Relaxed structures from a DFT study of Al on Ga's site at the threading screw (c-type) dislocation in GaN (P63mc)

They can include metastable forms and reference structures, such as a clean host or a free molecule. Learned potentials proposed many of the starting structures, and made any amorphous part.

The defect in the dipole's cell (AlGa335N336, charge -2), relaxed in r2SCAN:
672
Lattice="17.5781 -19.2567 2.5678 20.6375 19.2567 -2.5087 0 0 10.3674" pbc="T T T"
N 15.38 13.302 -1.391
N 16.966 10.537 -1.338
N 23.313 10.562 -1.303
N 24.895 13.328 -1.292
N 20.139 10.553 -1.242
N 18.546 13.314 -1.189
N 21.721 13.324 -1.161
N 23.29 16.093 -0.991
Ga 13.75 8.701 -0.917
Ga 26.522 8.727 -0.888
N 20.114 16.084 -0.948
Ga 15.346 11.455 -0.799
Ga 15.344 5.95 -0.657
Ga 24.923 5.986 -0.674
Ga 16.941 8.704 -0.682
Ga 23.33 8.727 -0.665
Ga 24.926 11.476 -0.732
Ga 20.135 8.718 -0.596
Ga 18.536 11.461 -0.618
Ga 21.731 11.47 -0.596
Ga 16.933 14.21 -0.572
Ga 18.541 5.964 -0.506
Ga 21.733 5.978 -0.508
Ga 20.126 14.214 -0.46
Ga 23.321 14.222 -0.51
N 4.246 3.242 -0.254
Ga 16.953 3.213 -0.324
Ga 20.143 3.225 -0.273
Ga 23.323 3.244 -0.337
Ga 18.514 16.957 -0.242
Ga 21.702 16.965 -0.226
Ga 12.198 0.462 0.023
Ga 15.384 0.467 -0.005
Ga 18.568 0.471 0.009
Ga 21.739 0.484 0.021
Ga 24.882 0.517 0.001
N 32.81 3.209 -0.013
N 7.491 3.231 0.052
N 9.261 0.384 0.231
Ga 2.631 2.288 0.229
Ga 5.826 2.287 0.349
Ga 23.384 -2.262 0.39
Ga 34.456 2.258 0.375
N 28.248 -3.171 0.491
Ga 13.826 -2.284 0.483
N 9.05 5.954 0.498
N 31.228 5.962 0.47
Ga 26.564 -2.235 0.626
Ga 31.257 2.241 0.638
N 29.578 3.204 0.641
N 10.62 8.707 0.695
N 29.656 8.729 0.733
Ga 24.981 -5.015 0.789
N 8.947 -3.148 0.774
N 10.735 3.218 0.799
Ga 32.869 5.012 0.841
N 7.429 -5.927 0.918
Ga 12.243 -5.024 0.907
Ga 10.633 -2.244 0.937
Ga 9.049 2.385 0.862
Ga 7.394 5.032 0.868
N 28.064 5.963 0.929
N 12.222 5.947 0.969
N 13.793 8.7 1.039
Ga 10.65 -7.772 1.139
Ga 26.568 -7.78 1.083
N 31.379 -3.166 1.143
Ga 8.985 7.781 1.148
N 26.485 8.73 1.068
Ga 28.151 -4.997 1.192
N 15.392 11.443 1.154
N 24.899 11.496 1.223
N 5.811 -3.165 1.314
N 26.494 3.172 1.348
Ga 29.712 5.014 1.31
N 15.373 5.922 1.3
N 24.903 5.955 1.281
N 16.965 8.689 1.272
N 23.314 8.721 1.288
N 18.553 11.466 1.336
Ga 29.74 -7.787 1.447
Ga 9.062 -4.986 1.361
N 13.803 3.138 1.438
Ga 10.582 5.025 1.386
N 18.552 5.934 1.448
N 21.73 5.949 1.446
N 20.138 8.708 1.358
N 21.725 11.48 1.357
N 16.977 14.226 1.381
N 23.308 14.252 1.445
Ga 7.478 -7.772 1.497
N 34.518 -3.171 1.518
Ga 29.733 -2.206 1.535
Ga 12.163 7.788 1.536
Ga 28.115 7.799 1.544
N 20.138 14.237 1.493
N 16.974 3.166 1.633
N 23.331 3.184 1.619
Ga 13.756 10.538 1.647
Ga 31.327 -5.032 1.684
N 7.161 -0.372 1.663
N 28.246 0.357 1.726
N 20.154 3.18 1.683
Ga 26.523 10.564 1.715
N 18.547 16.994 1.711
N 21.712 17.002 1.729
Ga 5.876 -5.032 1.784
N 4.162 -0.39 1.804
Ga 26.531 5.053 1.819
Ga 15.346 7.783 1.84
Ga 24.931 7.809 1.849
Ga 15.37 13.258 1.84
Ga 7.396 -2.254 1.888
N 1.02 -0.409 1.852
N 32.873 -0.378 1.854
N 36.063 -0.411 1.92
Ga 28.131 2.295 1.851
Ga 13.751 5.027 1.868
Ga 16.951 10.528 1.893
Ga 23.334 10.559 1.927
Ga 24.928 13.318 1.936
N 29.536 -0.286 2.048
N 12.251 0.284 1.98
N 15.414 0.394 1.951
N 18.59 0.418 1.965
N 21.776 0.425 1.978
N 24.979 0.414 1.965
Ga 18.544 7.791 1.998
Ga 21.738 7.805 2.003
Ga 20.14 10.548 1.989
Ga 18.542 13.289 2.041
Ga 32.9 -2.291 2.149
Ga 12.231 2.218 2.054
Ga 16.949 5.042 2.099
Ga 23.338 5.06 2.088
Ga 21.733 13.302 2.069
N 18.609 -16.023 2.247
Ga 4.247 -2.28 2.186
N 2.618 2.352 2.185
Ga 20.145 5.052 2.166
Ga 23.32 16.057 2.236
N 15.397 -16.031 2.3
N 17.018 -2.338 2.281
N 20.21 -2.326 2.266
N 23.414 -2.321 2.35
Ga 8.805 0.345 2.308
Ga 15.381 2.288 2.319
Ga 24.94 2.315 2.29
N 34.446 2.34 2.336
N 5.801 2.38 2.299
Ga 20.125 16.043 2.28
N 13.838 -2.364 2.434
Ga 18.564 2.3 2.4
Ga 21.752 2.31 2.401
N 17.001 -13.29 2.499
N 20.211 -13.284 2.508
N 18.614 -5.071 2.487
N 21.813 -5.062 2.537
N 13.789 -13.294 2.647
N 18.608 -10.549 2.604
N 17.011 -7.814 2.629
N 20.213 -7.806 2.617
N 15.42 -5.082 2.584
N 26.649 -2.336 2.606
Ga 2.599 0.462 2.587
Ga 5.716 0.474 2.582
N 31.238 2.422 2.624
N 23.424 -13.287 2.688
N 15.402 -10.554 2.681
N 21.815 -10.544 2.683
N 25.012 -5.048 2.745
Ga 17.006 -0.453 2.703
Ga 20.184 -0.444 2.707
Ga 23.375 -0.43 2.738
Ga 34.473 0.439 2.685
Ga 31.366 0.544 2.676
Ga 37.651 0.452 2.665
Ga 17.013 -16.975 2.798
N 13.812 -7.817 2.793
N 23.414 -7.798 2.757
Ga 13.845 -0.462 2.756
Ga 26.583 -0.423 2.765
N 8.959 2.27 2.817
N 7.421 5.062 2.821
N 32.848 5.079 2.797
N 12.199 -10.54 2.906
N 25.015 -10.547 2.916
N 12.232 -5.092 2.859
N 10.679 -2.423 2.896
N 26.603 -7.795 3.039
Ga 18.617 -3.201 2.981
Ga 21.805 -3.188 3.02
Ga 4.201 3.213 2.973
Ga 15.415 -14.23 3.119
Ga 18.606 -14.222 3.056
Ga 21.793 -14.22 3.144
N 10.609 -7.773 3.096
Ga 15.444 -3.212 3.068
Ga 10.718 -0.535 3.107
N 9.031 7.771 3.106
Ga 17.015 -11.473 3.234
Ga 20.202 -11.466 3.238
Ga 17.028 -5.962 3.204
Ga 20.21 -5.951 3.184
N 28.203 -5.06 3.151
Ga 25.005 -3.164 3.196
Ga 32.875 3.197 3.216
Ga 15.429 -8.722 3.34
Ga 18.614 -8.713 3.256
Ga 21.798 -8.706 3.323
Ga 23.393 -5.94 3.314
N 9.009 -4.994 3.322
Ga 7.376 3.18 3.265
N 10.628 4.977 3.347
N 29.631 5.034 3.271
Ga 13.826 -11.475 3.383
Ga 23.385 -11.466 3.401
N 29.786 -7.796 3.404
Ga 13.853 -5.976 3.383
Ga 12.302 -3.241 3.364
Ga 24.976 -8.709 3.539
N 7.432 -7.756 3.454
N 29.933 -2.487 3.476
N 12.205 7.757 3.494
N 28.067 7.796 3.5
Ga 12.238 -8.708 3.568
Ga 26.559 -5.948 3.611
N 31.418 -5.086 3.633
N 13.792 10.532 3.603
Ga 10.649 -11.472 3.677
Ga 10.655 -5.936 3.725
N 5.843 -4.981 3.742
Ga 28.196 -3.23 3.717
Ga 8.98 5.928 3.723
Ga 31.289 5.942 3.695
N 26.487 10.564 3.671
N 7.427 -2.173 3.847
N 27.956 2.244 3.809
N 13.797 4.988 3.826
N 26.462 5.04 3.774
N 15.378 7.766 3.795
N 24.895 7.802 3.803
N 16.966 10.537 3.846
N 15.38 13.304 3.793
Ga 9.063 -8.698 3.899
Ga 28.151 -8.711 3.87
Ga 29.63 3.211 3.885
Ga 10.573 8.702 3.922
N 20.138 10.554 3.942
N 23.312 10.563 3.881
N 24.894 13.328 3.892
Ga 29.75 -5.966 4.035
Ga 9.079 -3.166 3.979
N 12.245 2.177 3.999
Ga 10.568 3.141 3.994
N 23.305 5.04 4.041
N 18.553 7.781 3.951
N 21.725 7.796 3.956
Ga 29.702 8.717 3.96
N 18.544 13.316 3.995
N 21.72 13.325 4.023
Ga 7.478 -5.932 4.145
N 32.987 -2.265 4.098
N 4.252 -2.233 4.142
Ga 29.731 -0.704 4.116
N 16.968 5.013 4.053
N 20.14 5.028 4.119
N 24.872 2.282 4.24
Ga 12.155 5.934 4.196
Ga 28.107 5.971 4.159
N 20.113 16.085 4.236
N 23.289 16.093 4.192
N 15.386 2.247 4.273
Ga 13.75 8.701 4.267
Ga 26.522 8.727 4.296
Ga 31.392 -3.303 4.398
N 18.56 2.265 4.354
N 21.727 2.276 4.354
Ga 15.346 11.456 4.384
Ga 5.894 -3.177 4.539
N 2.641 0.501 4.54
N 5.846 0.535 4.515
Ga 15.344 5.951 4.526
Ga 24.923 5.985 4.51
Ga 16.941 8.705 4.502
Ga 23.33 8.727 4.518
Ga 24.925 11.476 4.452
N 31.308 0.403 4.624
N 34.486 0.478 4.642
N 37.668 0.49 4.619
Ga 26.507 3.25 4.575
Ga 20.135 8.718 4.588
Ga 18.535 11.462 4.566
Ga 21.731 11.471 4.587
Ga 16.932 14.215 4.611
Ga 34.521 -3.227 4.743
N 13.778 -0.51 4.712
N 16.98 -0.491 4.658
N 20.161 -0.482 4.662
N 23.318 -0.477 4.691
N 26.407 -0.477 4.727
Ga 13.744 3.199 4.661
Ga 18.541 5.964 4.677
Ga 21.733 5.979 4.675
Ga 20.126 14.214 4.724
Ga 23.321 14.222 4.674
N 17.006 -16.918 4.755
Ga 23.324 3.244 4.847
N 18.603 -3.227 4.936
Ga 7.504 -0.406 4.901
Ga 28.02 0.503 4.942
N 4.246 3.242 4.93
Ga 16.954 3.213 4.86
Ga 20.143 3.225 4.911
Ga 18.512 16.959 4.943
N 18.604 -14.174 5.011
N 15.396 -3.234 5.024
N 21.809 -3.221 4.976
Ga 4.255 -0.449 5.038
Ga 21.701 16.965 4.958
N 15.405 -14.181 5.075
N 21.801 -14.165 5.097
N 20.215 -5.963 5.139
Ga 1.052 -0.461 5.081
Ga 32.883 -0.503 5.093
Ga 36.079 -0.474 5.146
N 10.464 -0.408 5.089
N 17.007 -11.443 5.188
N 20.209 -11.437 5.191
N 18.612 -8.703 5.209
N 17.008 -5.968 5.158
N 25.022 -3.215 5.157
Ga 12.198 0.462 5.207
Ga 15.384 0.467 5.179
Ga 18.569 0.471 5.193
Ga 21.74 0.484 5.205
Ga 24.884 0.517 5.186
N 7.491 3.231 5.236
N 32.815 3.214 5.174
N 13.805 -11.444 5.338
N 15.406 -8.706 5.294
N 21.817 -8.702 5.278
N 13.797 -5.964 5.339
N 23.423 -5.961 5.271
N 12.168 -3.207 5.327
N 23.412 -11.446 5.355
N 9.261 0.384 5.415
Ga 2.631 2.288 5.413
Ga 15.415 -16.062 5.525
Ga 18.6 -16.051 5.476
N 12.2 -8.703 5.524
N 25.018 -8.713 5.496
Ga 17.008 -2.284 5.51
Ga 20.197 -2.278 5.494
Ga 5.826 2.287 5.533
N 10.607 -11.464 5.634
N 26.624 -5.951 5.57
Ga 23.386 -2.262 5.574
Ga 34.458 2.261 5.561
Ga 17.01 -13.304 5.728
Ga 20.194 -13.296 5.737
N 10.591 -5.936 5.684
Ga 18.612 -5.035 5.716
N 28.259 -3.159 5.679
Ga 13.826 -2.284 5.667
N 9.05 5.954 5.682
N 31.229 5.965 5.654
Ga 18.607 -10.545 5.834
N 28.199 -8.723 5.828
Ga 20.205 -7.787 5.847
Ga 15.427 -5.039 5.815
Ga 21.8 -5.027 5.766
Ga 26.567 -2.235 5.81
Ga 31.26 2.232 5.817
N 29.585 3.209 5.832
Ga 13.83 -13.304 5.874
Ga 23.377 -13.301 5.914
Ga 15.423 -10.549 5.911
Ga 21.794 -10.542 5.912
N 9.02 -8.7 5.856
Ga 17.019 -7.792 5.86
N 10.62 8.707 5.878
N 29.656 8.729 5.917
Ga 13.832 -7.793 6.024
Ga 23.392 -7.783 5.986
N 29.794 -5.95 5.992
Ga 24.982 -5.014 5.973
N 8.947 -3.147 5.958
Ga 9.049 2.385 6.046
N 10.735 3.218 5.983
Ga 32.869 5.013 6.025
Ga 24.979 -10.55 6.143
Ga 12.237 -10.548 6.133
N 7.429 -5.926 6.101
Ga 12.243 -5.023 6.091
Ga 10.633 -2.244 6.12
Ga 7.394 5.032 6.051
N 28.064 5.964 6.114
N 12.222 5.947 6.153
N 13.793 8.7 6.223
Ga 10.65 -7.772 6.323
Ga 26.57 -7.778 6.266
N 31.381 -3.162 6.331
Ga 8.985 7.781 6.332
N 26.485 8.731 6.251
N 15.392 11.442 6.337
Ga 28.155 -4.992 6.375
N 24.899 11.496 6.407
Ga 9.062 -4.985 6.545
N 5.81 -3.165 6.498
N 26.496 3.172 6.531
Ga 29.713 5.017 6.494
N 15.373 5.922 6.483
N 24.903 5.955 6.465
N 16.965 8.689 6.456
N 20.138 8.707 6.541
N 23.314 8.721 6.472
N 18.554 11.465 6.519
N 21.725 11.48 6.541
Ga 29.74 -7.786 6.631
N 13.803 3.138 6.622
Ga 10.582 5.025 6.57
N 18.552 5.934 6.632
N 21.73 5.948 6.63
N 16.977 14.225 6.564
N 23.308 14.252 6.629
Ga 7.478 -7.772 6.68
N 34.515 -3.164 6.701
Ga 29.748 -2.185 6.73
Ga 12.163 7.788 6.719
Ga 28.115 7.8 6.727
N 20.138 14.237 6.677
N 7.161 -0.372 6.847
N 16.974 3.166 6.817
N 23.333 3.183 6.803
Ga 13.756 10.537 6.831
Ga 31.328 -5.029 6.868
N 28.274 0.358 6.921
N 20.154 3.179 6.867
Ga 26.523 10.564 6.899
N 18.548 16.994 6.896
N 21.712 17.002 6.912
Ga 5.876 -5.031 6.967
N 1.017 -0.409 7.036
N 4.161 -0.39 6.988
Ga 28.135 2.297 7.03
Ga 26.532 5.053 7.002
Ga 15.347 7.783 7.024
Ga 24.931 7.809 7.033
Ga 15.37 13.257 7.024
Ga 7.396 -2.254 7.072
N 32.819 -0.352 7.072
N 36.053 -0.41 7.104
N 15.414 0.394 7.135
N 18.59 0.418 7.149
N 24.986 0.412 7.15
Ga 13.751 5.027 7.052
Ga 16.951 10.528 7.076
Ga 23.334 10.559 7.111
Ga 24.928 13.318 7.12
N 29.604 -0.243 7.242
N 12.251 0.284 7.164
N 21.778 0.425 7.162
Ga 12.231 2.218 7.238
Ga 18.544 7.791 7.182
Ga 21.738 7.805 7.186
Ga 20.14 10.547 7.172
Ga 18.542 13.288 7.224
Ga 32.9 -2.278 7.334
Ga 16.949 5.042 7.283
Ga 20.145 5.051 7.349
Ga 23.339 5.059 7.271
Ga 21.733 13.302 7.252
N 18.609 -16.023 7.431
Ga 4.247 -2.28 7.37
N 20.21 -2.326 7.45
N 2.618 2.352 7.369
Ga 23.321 16.057 7.419
N 15.398 -16.03 7.482
N 17.018 -2.338 7.465
N 23.414 -2.322 7.533
Ga 8.805 0.345 7.492
Ga 15.381 2.288 7.503
Ga 24.944 2.314 7.474
N 34.449 2.342 7.519
N 5.801 2.38 7.482
Ga 20.126 16.043 7.464
N 13.838 -2.364 7.618
Ga 18.564 2.3 7.584
Ga 21.753 2.309 7.585
N 17.001 -13.29 7.682
N 20.211 -13.284 7.691
N 18.614 -5.071 7.67
N 21.813 -5.062 7.721
N 13.79 -13.293 7.831
N 18.608 -10.549 7.788
N 17.011 -7.814 7.813
N 20.213 -7.806 7.801
N 15.42 -5.082 7.768
N 26.648 -2.341 7.789
Ga 2.597 0.462 7.771
Ga 5.716 0.474 7.766
Ga 37.645 0.453 7.848
N 31.256 2.362 7.795
N 23.424 -13.287 7.872
N 15.403 -10.554 7.865
N 21.815 -10.545 7.867
N 23.414 -7.798 7.941
N 25.011 -5.049 7.929
Ga 13.845 -0.462 7.94
Ga 17.006 -0.453 7.887
Ga 20.185 -0.444 7.891
Ga 23.377 -0.431 7.922
Ga 26.592 -0.427 7.946
Ga 34.458 0.442 7.866
Al 31.34 0.546 7.88
Ga 17.014 -16.975 7.982
N 13.812 -7.817 7.977
N 12.232 -5.092 8.043
N 8.959 2.27 8.001
N 7.421 5.062 8.005
N 32.845 5.071 7.981
N 12.2 -10.539 8.09
N 25.015 -10.547 8.099
N 10.679 -2.423 8.08
Ga 18.606 -14.222 8.24
N 26.602 -7.796 8.222
Ga 18.617 -3.201 8.165
Ga 21.805 -3.188 8.203
Ga 4.2 3.213 8.156
Ga 15.415 -14.23 8.304
Ga 21.793 -14.22 8.327
N 10.609 -7.773 8.28
N 28.202 -5.064 8.333
Ga 15.444 -3.212 8.252
Ga 10.718 -0.535 8.291
N 9.031 7.771 8.29
Ga 17.015 -11.473 8.418
Ga 20.201 -11.466 8.422
Ga 18.614 -8.713 8.44
Ga 17.028 -5.962 8.388
Ga 20.209 -5.951 8.368
Ga 25.003 -3.164 8.38
Ga 7.375 3.18 8.449
Ga 32.865 3.185 8.391
Ga 15.429 -8.722 8.524
Ga 21.798 -8.706 8.507
Ga 23.392 -5.94 8.498
N 9.009 -4.994 8.506
Ga 12.302 -3.241 8.548
N 10.627 4.977 8.531
N 29.632 5.028 8.454
Ga 13.826 -11.474 8.567
Ga 23.385 -11.467 8.584
N 7.433 -7.756 8.638
N 29.786 -7.797 8.587
Ga 13.853 -5.975 8.567
Ga 24.975 -8.709 8.723
N 29.924 -2.487 8.666
N 12.205 7.756 8.677
N 28.067 7.794 8.684
Ga 12.238 -8.708 8.751
Ga 26.558 -5.95 8.794
N 31.417 -5.088 8.816
N 13.791 10.531 8.787
Ga 10.65 -11.471 8.861
Ga 10.655 -5.936 8.909
N 5.843 -4.981 8.925
Ga 28.19 -3.235 8.899
Ga 8.979 5.927 8.906
Ga 31.289 5.939 8.879
N 26.487 10.564 8.854
N 7.427 -2.173 9.03
N 27.949 2.244 8.988
N 13.797 4.988 9.009
N 26.461 5.04 8.957
N 15.378 7.766 8.979
N 24.895 7.802 8.987
Ga 9.063 -8.697 9.083
Ga 28.151 -8.712 9.054
Ga 29.627 3.204 9.063
N 18.553 7.781 9.135
N 21.725 7.796 9.139
Ga 10.573 8.701 9.106
Ga 29.703 8.716 9.144
Ga 29.749 -5.967 9.219
Ga 9.079 -3.166 9.163
N 12.245 2.177 9.182
Ga 10.568 3.141 9.178
N 16.968 5.013 9.237
N 23.305 5.04 9.224
Ga 7.478 -5.932 9.329
N 32.99 -2.273 9.28
N 4.253 -2.233 9.326
Ga 29.734 -0.706 9.326
N 20.14 5.028 9.302
Ga 28.108 5.969 9.342
N 24.871 2.282 9.424
Ga 12.154 5.933 9.38
N 15.386 2.247 9.456
N 18.56 2.265 9.538
N 21.727 2.275 9.538
Ga 31.392 -3.306 9.578
Ga 5.895 -3.176 9.723
N 2.642 0.501 9.723
N 5.846 0.535 9.698
N 16.979 -0.491 9.841
N 20.16 -0.482 9.845
N 31.319 0.401 9.76
N 34.492 0.481 9.82
N 37.669 0.491 9.802
Ga 13.744 3.199 9.845
Ga 26.504 3.252 9.759
N 17.006 -16.918 9.939
Ga 34.523 -3.231 9.928
N 13.778 -0.511 9.896
N 23.317 -0.478 9.874
N 26.402 -0.48 9.904
N 18.602 -3.227 10.12
Ga 7.504 -0.406 10.085
Ga 28.01 0.51 10.115
N 18.604 -14.175 10.194
N 15.396 -3.234 10.208
N 21.808 -3.221 10.16
Ga 4.255 -0.449 10.221
N 15.405 -14.182 10.259
N 21.801 -14.165 10.281
N 17.008 -5.969 10.342
N 20.215 -5.963 10.322
N 25.019 -3.216 10.341
Ga 1.053 -0.461 10.264
Ga 32.887 -0.505 10.251
Ga 36.08 -0.474 10.328
N 10.464 -0.408 10.272
N 17.007 -11.443 10.371
N 20.209 -11.437 10.375
N 18.611 -8.704 10.393
N 13.804 -11.447 10.522
N 23.411 -11.447 10.539
N 15.405 -8.707 10.478
N 21.816 -8.703 10.461
N 13.797 -5.965 10.523
N 23.422 -5.961 10.455
N 12.168 -3.207 10.511
Ga 15.415 -16.062 10.71
Ga 18.6 -16.051 10.659
N 12.199 -8.704 10.708
N 25.017 -8.714 10.679
Ga 17.008 -2.284 10.694
Ga 20.196 -2.278 10.677
N 10.607 -11.467 10.818
N 26.622 -5.955 10.753
Ga 17.01 -13.304 10.911
Ga 20.193 -13.296 10.92
N 10.591 -5.937 10.868
Ga 18.612 -5.035 10.9
Ga 18.607 -10.545 11.018
N 9.02 -8.701 11.039
N 28.199 -8.724 11.011
Ga 17.018 -7.793 11.044
Ga 20.205 -7.787 11.031
Ga 15.426 -5.04 10.998
Ga 21.799 -5.027 10.95
Ga 13.828 -13.308 11.057
Ga 23.377 -13.301 11.098
Ga 15.422 -10.55 11.094
Ga 21.793 -10.542 11.096
Ga 13.832 -7.793 11.207
Ga 23.391 -7.784 11.17
N 29.792 -5.951 11.176
Ga 24.979 -10.551 11.327
Ga 12.237 -10.549 11.317
